Relaxed structures: P63/mmc Ti2InN(0001) on Im-3m Na(110)

8 cells of Ti2InN(0001) on 5 of Na(110), with [11-20] along [1-10]; the film is strained by −1.5% and −3.5% in the plane and +1.7% along its normal. The learned potential PET-MAD placed the film on the substrate, for up to three pairs of terminations. DFT then relaxed up to 6 Å on each side of the interface, with the rest of the substrate held and the rest of the film rigid, and the same atoms of each slab alone.

The interface (16 In, 16 N, 20 Na and 32 Ti atoms), relaxed in r2SCAN+rVV10:
84
Lattice="-4.8305 3.4157 0 -8.4534 -6.8314 0 0 0 38.4" pbc="T T F"
Na -7.245 -5.125 7.381
Na -8.452 -1.709 7.381
Na -4.829 -1.709 7.381
Na -6.037 1.706 7.381
Na -2.414 1.706 7.381
Na -9.66 -3.421 10.337
Na -6.037 -3.421 10.337
Na -7.245 -0.005 10.337
Na -3.622 -0.005 10.337
Na -4.83 3.41 10.337
Na -10.879 -5.099 13.342
Na -7.258 -5.104 13.326
Na -8.467 -1.69 13.308
Na -4.847 -1.689 13.35
Na -6.052 1.726 13.36
Na -8.483 -6.742 16.408
Na -6.114 -3.373 16.389
Na -9.702 -3.281 16.354
Na -7.385 0.005 16.383
Na -3.67 0.107 16.404
Ti -7.268 -5.397 19.236
Ti -9.384 -0.712 19.246
Ti -9.689 -3.705 19.289
Ti -6.981 -2.409 19.261
Ti -4.26 -1.146 19.252
Ti -1.545 0.146 19.258
Ti -6.658 0.582 19.274
Ti -3.951 1.856 19.254
N -10.698 -5.121 20.387
N -7.973 -3.838 20.385
N -13.108 -3.406 20.381
N -5.263 -2.56 20.379
N -10.394 -2.127 20.383
N -2.546 -1.274 20.384
N -7.675 -0.843 20.386
N -4.952 0.431 20.384
Ti -8.979 -5.261 21.536
Ti -6.265 -3.979 21.532
Ti -11.402 -3.548 21.535
Ti -3.551 -2.697 21.535
Ti -8.68 -2.265 21.538
Ti -5.962 -0.99 21.536
Ti -3.247 0.292 21.536
Ti -5.66 2.002 21.536
In -7.267 -5.389 23.946
In -9.683 -3.681 23.946
In -6.965 -2.4 23.946
In -4.248 -1.119 23.946
In -9.381 -0.692 23.946
In -1.531 0.162 23.946
In -6.664 0.589 23.946
In -3.947 1.869 23.946
Ti -8.981 -5.254 26.32
Ti -6.264 -3.973 26.32
Ti -11.396 -3.546 26.32
Ti -3.547 -2.692 26.32
Ti -8.679 -2.265 26.32
Ti -5.962 -0.985 26.32
Ti -3.245 0.296 26.32
Ti -5.66 2.004 26.32
N -10.694 -5.116 27.469
N -7.977 -3.835 27.469
N -13.109 -3.408 27.469
N -5.26 -2.554 27.469
N -10.392 -2.127 27.469
N -2.542 -1.273 27.469
N -7.675 -0.846 27.469
N -4.958 0.435 27.469
Ti -7.273 -5.405 28.605
Ti -9.688 -3.697 28.605
Ti -6.971 -2.416 28.605
Ti -4.254 -1.135 28.605
Ti -9.386 -0.708 28.605
Ti -1.537 0.145 28.605
Ti -6.669 0.572 28.605
Ti -3.952 1.853 28.605
In -8.975 -5.27 31.081
In -6.258 -3.989 31.081
In -11.39 -3.562 31.081
In -3.54 -2.708 31.081
In -8.673 -2.282 31.081
In -5.956 -1.001 31.081
In -3.239 0.28 31.081
In -5.654 1.988 31.081

The strained slab of P63/mmc Ti2InN(0001) alone (16 In, 16 N and 32 Ti atoms), relaxed in r2SCAN+rVV10:
64
Lattice="-4.8305 3.4157 0 -8.4534 -6.8314 0 0 0 25.6" pbc="T T F"
Ti -7.274 -5.402 6.887
Ti -9.69 -3.694 6.888
Ti -6.973 -2.412 6.887
Ti -4.255 -1.131 6.887
Ti -9.388 -0.705 6.887
Ti -1.538 0.149 6.888
Ti -6.67 0.576 6.888
Ti -3.953 1.857 6.887
N -10.694 -5.114 8.014
N -7.977 -3.833 8.014
N -13.11 -3.406 8.014
N -5.26 -2.551 8.014
N -10.392 -2.125 8.014
N -2.543 -1.27 8.015
N -7.675 -0.843 8.014
N -4.958 0.437 8.015
Ti -8.983 -5.254 9.148
Ti -6.266 -3.973 9.147
Ti -11.398 -3.546 9.148
Ti -3.548 -2.692 9.148
Ti -8.681 -2.265 9.147
Ti -5.964 -0.984 9.148
Ti -3.247 0.297 9.148
Ti -5.662 2.004 9.148
In -7.268 -5.384 11.559
In -9.683 -3.676 11.559
In -6.966 -2.395 11.559
In -4.249 -1.114 11.559
In -9.381 -0.687 11.559
In -1.532 0.166 11.559
In -6.664 0.593 11.559
In -3.947 1.874 11.559
Ti -8.981 -5.249 13.933
Ti -6.264 -3.968 13.933
Ti -11.396 -3.541 13.933
Ti -3.547 -2.688 13.933
Ti -8.679 -2.261 13.933
Ti -5.962 -0.98 13.933
Ti -3.245 0.301 13.933
Ti -5.66 2.009 13.933
N -10.694 -5.111 15.083
N -7.977 -3.83 15.083
N -13.109 -3.403 15.083
N -5.26 -2.549 15.083
N -10.392 -2.122 15.083
N -2.543 -1.268 15.083
N -7.675 -0.841 15.083
N -4.958 0.44 15.083
Ti -7.273 -5.4 16.219
Ti -9.689 -3.692 16.219
Ti -6.971 -2.411 16.219
Ti -4.254 -1.13 16.219
Ti -9.387 -0.704 16.219
Ti -1.537 0.15 16.219
Ti -6.67 0.577 16.219
Ti -3.953 1.858 16.219
In -8.975 -5.265 18.695
In -6.258 -3.985 18.695
In -11.39 -3.558 18.695
In -3.541 -2.704 18.695
In -8.673 -2.277 18.695
In -5.956 -0.996 18.695
In -3.239 0.285 18.695
In -5.654 1.993 18.695

The interface (16 In, 16 N, 20 Na and 32 Ti atoms), relaxed in r2SCAN+rVV10:
84
Lattice="-4.8305 3.4157 0 -8.4534 -6.8314 0 0 0 38.4" pbc="T T F"
Na -7.245 -5.125 7.505
Na -8.452 -1.709 7.505
Na -4.829 -1.709 7.505
Na -6.037 1.706 7.505
Na -2.414 1.706 7.505
Na -9.66 -3.421 10.46
Na -6.037 -3.421 10.46
Na -7.245 -0.005 10.46
Na -3.622 -0.005 10.46
Na -4.83 3.41 10.46
Na -10.872 -5.114 13.398
Na -7.246 -5.118 13.429
Na -8.464 -1.709 13.423
Na -4.824 -1.694 13.471
Na -6.043 1.707 13.48
Na -8.431 -6.758 16.315
Na -9.653 -3.471 16.306
Na -6.081 -3.429 16.324
Na -7.324 -0.079 16.346
Na -3.522 0.154 16.348
In -7.329 -4.905 18.998
In -7.017 -1.914 19.126
In -1.58 0.675 19.127
In -4.568 -3.618 19.181
In -6.692 1.134 19.197
In -3.966 2.343 19.179
In -9.724 -3.146 19.344
In -4.325 -0.643 19.253
Ti -9.025 -4.775 21.643
Ti -6.317 -3.492 21.619
Ti -11.461 -3.054 21.65
Ti -5.708 2.496 21.645
Ti -3.595 -2.209 21.657
Ti -8.72 -1.768 21.672
Ti -6.024 -0.497 21.65
Ti -3.292 0.782 21.651
N -8.334 -6.339 22.807
N -10.744 -4.627 22.793
N -8.028 -3.352 22.797
N -5.316 -2.073 22.792
N -10.445 -1.64 22.797
N -2.593 -0.788 22.801
N -7.726 -0.357 22.816
N -5.011 0.921 22.797
Ti -7.326 -4.916 23.944
Ti -4.617 -3.636 23.947
Ti -9.745 -3.213 23.943
Ti -7.021 -1.935 23.946
Ti -4.311 -0.65 23.946
Ti -1.593 0.633 23.945
Ti -6.721 1.061 23.947
Ti -4.006 2.338 23.946
In -9.047 -4.786 26.346
In -6.33 -3.505 26.346
In -11.462 -3.078 26.346
In -3.613 -2.224 26.346
In -8.745 -1.797 26.346
In -6.028 -0.516 26.346
In -3.311 0.765 26.346
In -5.726 2.472 26.346
Ti -7.336 -4.927 28.725
Ti -4.619 -3.646 28.725
Ti -9.752 -3.219 28.725
Ti -7.035 -1.939 28.725
Ti -4.317 -0.658 28.725
Ti -1.6 0.623 28.725
Ti -6.733 1.05 28.725
Ti -4.015 2.331 28.725
N -8.341 -6.347 29.86
N -10.757 -4.639 29.86
N -8.04 -3.358 29.86
N -5.322 -2.077 29.86
N -10.455 -1.65 29.86
N -2.605 -0.796 29.86
N -7.738 -0.369 29.86
N -5.021 0.911 29.86
Ti -9.046 -4.784 31.001
Ti -6.329 -3.503 31.001
Ti -11.461 -3.076 31.001
Ti -3.612 -2.222 31.001
Ti -8.744 -1.795 31.001
Ti -6.027 -0.514 31.001
Ti -3.31 0.767 31.001
Ti -5.725 2.475 31.001

The strained slab of P63/mmc Ti2InN(0001) alone (16 In, 16 N and 32 Ti atoms), relaxed in r2SCAN+rVV10:
64
Lattice="-4.8305 3.4157 0 -8.4534 -6.8314 0 0 0 25.6" pbc="T T F"
In -7.304 -4.888 6.884
In -4.587 -3.607 6.884
In -9.72 -3.18 6.883
In -7.002 -1.899 6.884
In -4.285 -0.618 6.884
In -1.568 0.663 6.884
In -6.7 1.09 6.884
In -3.983 2.37 6.884
Ti -9.018 -4.753 9.335
Ti -6.301 -3.472 9.335
Ti -11.434 -3.045 9.335
Ti -3.584 -2.191 9.335
Ti -8.716 -1.764 9.335
Ti -5.999 -0.483 9.335
Ti -3.282 0.798 9.335
Ti -5.697 2.505 9.335
N -8.317 -6.322 10.499
N -10.732 -4.615 10.499
N -8.015 -3.334 10.499
N -5.298 -2.053 10.499
N -10.431 -1.626 10.499
N -2.581 -0.772 10.499
N -7.713 -0.345 10.499
N -4.996 0.936 10.499
Ti -7.314 -4.904 11.638
Ti -4.596 -3.623 11.638
Ti -9.729 -3.196 11.638
Ti -7.012 -1.915 11.638
Ti -4.295 -0.634 11.638
Ti -1.577 0.647 11.638
Ti -6.71 1.073 11.638
Ti -3.993 2.354 11.638
In -9.032 -4.768 14.039
In -6.314 -3.488 14.039
In -11.447 -3.061 14.039
In -3.597 -2.207 14.039
In -8.73 -1.78 14.039
In -6.013 -0.499 14.039
In -3.295 0.782 14.039
In -5.711 2.49 14.039
Ti -7.321 -4.91 16.418
Ti -4.604 -3.629 16.418
Ti -9.736 -3.202 16.418
Ti -7.019 -1.921 16.418
Ti -4.302 -0.64 16.418
Ti -1.585 0.641 16.418
Ti -6.717 1.068 16.418
Ti -4 2.349 16.418
N -8.326 -6.329 17.553
N -10.741 -4.622 17.553
N -8.024 -3.341 17.553
N -5.307 -2.06 17.553
N -10.439 -1.633 17.553
N -2.59 -0.779 17.553
N -7.722 -0.352 17.553
N -5.005 0.929 17.553
Ti -9.03 -4.766 18.694
Ti -6.313 -3.485 18.694
Ti -11.446 -3.058 18.694
Ti -3.596 -2.204 18.694
Ti -8.729 -1.777 18.694
Ti -6.011 -0.497 18.694
Ti -3.294 0.784 18.694
Ti -5.709 2.492 18.694
